Relaxed crystal structures

LuPd2Al (Fm-3m), relaxed in PBE:
{"group": "Fm-3m", "cell": {"a": 6.549}, "sites": [["Lu", "4a", 0, 0, 0], ["Pd", "8c", 0.25, 0.25, 0.25], ["Al", "4b", 0.5, 0.5, 0.5]]}

Sc2RhPd (Fm-3m), relaxed in PBE:
{"group": "Fm-3m", "cell": {"a": 6.544}, "sites": [["Pd", "4a", 0, 0, 0], ["Sc", "8c", 0.25, 0.25, 0.25], ["Rh", "4b", 0.5, 0.5, 0.5]]}

Sc2IrPd (Fm-3m), relaxed in PBE:
{"group": "Fm-3m", "cell": {"a": 6.536}, "sites": [["Pd", "4a", 0, 0, 0], ["Sc", "8c", 0.25, 0.25, 0.25], ["Ir", "4b", 0.5, 0.5, 0.5]]}

Sc2PdPt (Fm-3m), relaxed in PBE:
{"group": "Fm-3m", "cell": {"a": 6.612}, "sites": [["Pd", "4a", 0, 0, 0], ["Sc", "8c", 0.25, 0.25, 0.25], ["Pt", "4b", 0.5, 0.5, 0.5]]}

BaPdF2 (Fm-3m), relaxed in PBE:
{"group": "Fm-3m", "cell": {"a": 6.499}, "sites": [["Pd", "4a", 0, 0, 0], ["F", "8c", 0.25, 0.25, 0.25], ["Ba", "4b", 0.5, 0.5, 0.5]]}
